Relaxed crystal structures

TbAl3 (R-3m), relaxed in r2SCAN:
{"group": "R-3m", "cell": {"a": 6.194, "c": 21.001}, "sites": [["Tb", "3a", 0, 0, 0], ["Tb", "6c", 0, 0, 0.2173], ["Al", "9e", 0.5, 0, 0], ["Al", "18h", 0.1449, 0.8551, 0.5566]]}

TbAl3 (Pm-3m), relaxed in r2SCAN:
{"group": "Pm-3m", "cell": {"a": 4.245}, "sites": [["Tb", "1a", 0, 0, 0], ["Al", "3c", 0, 0.5, 0.5]]}

TbThAl4 (F-43m), relaxed in r2SCAN:
{"group": "F-43m", "cell": {"a": 7.955}, "sites": [["Tb", "4a", 0, 0, 0], ["Th", "4c", 0.25, 0.25, 0.25], ["Al", "16e", 0.6249, 0.6249, 0.6249]]}

TbTh2Al6 (Cmmm), relaxed in r2SCAN:
{"group": "Cmmm", "cell": {"a": 4.393, "b": 22.834, "c": 4.137}, "sites": [["Tb", "2a", 0, 0, 0], ["Th", "4i", 0, 0.3336, 0], ["Al", "4j", 0, 0.11, 0.5], ["Al", "4j", 0, 0.2218, 0.5], ["Al", "4j", 0, 0.445, 0.5]]}

TbThAl6 (P-6m2), relaxed in r2SCAN:
{"group": "P-6m2", "cell": {"a": 6.434, "c": 4.576}, "sites": [["Tb", "1c", "1/3", "2/3", 0], ["Th", "1f", "2/3", "1/3", 0.5], ["Al", "3j", 0.8601, 0.1399, 0], ["Al", "3k", 0.1428, 0.8572, 0.5]]}

CaTbAl6H (Amm2), no spin, relaxed in r2SCAN:
{"group": "Amm2", "cell": {"a": 4.512, "b": 6.576, "c": 10.937}, "sites": [["Ca", "2a", 0, 0, 0], ["Tb", "2b", 0.5, 0, 0.316], ["Al", "2a", 0, 0, 0.5142], ["Al", "2b", 0.5, 0, 0.8077], ["Al", "4d", 0, 0.2043, 0.7318], ["Al", "4e", 0.5, 0.209, 0.584], ["H", "2a", 0, 0, 0.2368]]}

CaTbAl6 (P-6m2), relaxed in r2SCAN:
{"group": "P-6m2", "cell": {"a": 6.387, "c": 4.56}, "sites": [["Tb", "1c", "1/3", "2/3", 0], ["Ca", "1f", "2/3", "1/3", 0.5], ["Al", "3j", 0.8558, 0.1442, 0], ["Al", "3k", 0.1435, 0.8565, 0.5]]}

TbScAl4 (R-3m), relaxed in r2SCAN:
{"group": "R-3m", "cell": {"a": 5.448, "c": 26.722}, "sites": [["Sc", "6c", 0, 0, 0.1866], ["Tb", "6c", 0, 0, 0.3117], ["Al", "3a", 0, 0, 0], ["Al", "3b", 0, 0, 0.5], ["Al", "18h", 0.5008, 0.4992, 0.2477]]}

TbAl2 (Fd-3m), relaxed in BEEF-vdW:
{"group": "Fd-3m", "origin": 2, "cell": {"a": 7.872}, "sites": [["Tb", "8a", 0.125, 0.125, 0.125], ["Al", "16d", 0.5, 0.5, 0.5]]}

CaTbAl4 (R-3m), relaxed in BEEF-vdW:
{"group": "R-3m", "cell": {"a": 5.606, "c": 27.394}, "sites": [["Ca", "6c", 0, 0, 0.1869], ["Tb", "6c", 0, 0, 0.312], ["Al", "3a", 0, 0, 0], ["Al", "3b", 0, 0, 0.5], ["Al", "18h", 0.4988, 0.5012, 0.2518]]}

CaTbAl4 (P-3m1), relaxed in BEEF-vdW:
{"group": "P-3m1", "cell": {"a": 5.588, "c": 9.241}, "sites": [["Ca", "2d", "1/3", "2/3", 0.0655], ["Tb", "2d", "1/3", "2/3", 0.4307], ["Al", "1a", 0, 0, 0], ["Al", "1b", 0, 0, 0.5], ["Al", "6i", 0.8302, 0.1698, 0.2564]]}

SrTbAl4 (R-3m), relaxed in BEEF-vdW:
{"group": "R-3m", "cell": {"a": 5.689, "c": 27.886}, "sites": [["Sr", "6c", 0, 0, 0.187], ["Tb", "6c", 0, 0, 0.3121], ["Al", "3a", 0, 0, 0], ["Al", "3b", 0, 0, 0.5], ["Al", "18h", 0.498, 0.502, 0.2541]]}

SrTbAl4 (R-3m), relaxed in r2SCAN:
{"group": "R-3m", "cell": {"a": 5.681, "c": 27.826}, "sites": [["Sr", "6c", 0, 0, 0.1871], ["Tb", "6c", 0, 0, 0.3121], ["Al", "3a", 0, 0, 0], ["Al", "3b", 0, 0, 0.5], ["Al", "18h", 0.4978, 0.5022, 0.2543]]}

SrTbAl4 (Pmma), relaxed in r2SCAN:
{"group": "Pmma", "cell": {"a": 5.653, "b": 5.715, "c": 8.024}, "sites": [["Tb", "2e", 0.25, 0, 0.1266], ["Sr", "2f", 0.25, 0.5, 0.3798], ["Al", "2c", 0, 0, 0.5], ["Al", "2b", 0, 0.5, 0], ["Al", "4k", 0.25, 0.2392, 0.7651]]}

SrTbAl4 (Imm2), relaxed in r2SCAN:
{"group": "Imm2", "cell": {"a": 4.616, "b": 7.525, "c": 7.944}, "sites": [["Sr", "2a", 0, 0, 0.55], ["Tb", "2b", 0, 0.5, 0.478], ["Al", "4d", 0, 0.1982, 0.168], ["Al", "4d", 0, 0.3009, 0.8412]]}
